Relaxed crystal structures

CrSb (P63/mmc), relaxed in r2SCANh:
{"group": "P6_3/mmc", "cell": {"a": 4.18, "c": 5.585}, "sites": [["Cr", "2a", 0, 0, 0], ["Sb", "2c", "1/3", "2/3", 0.25]]}
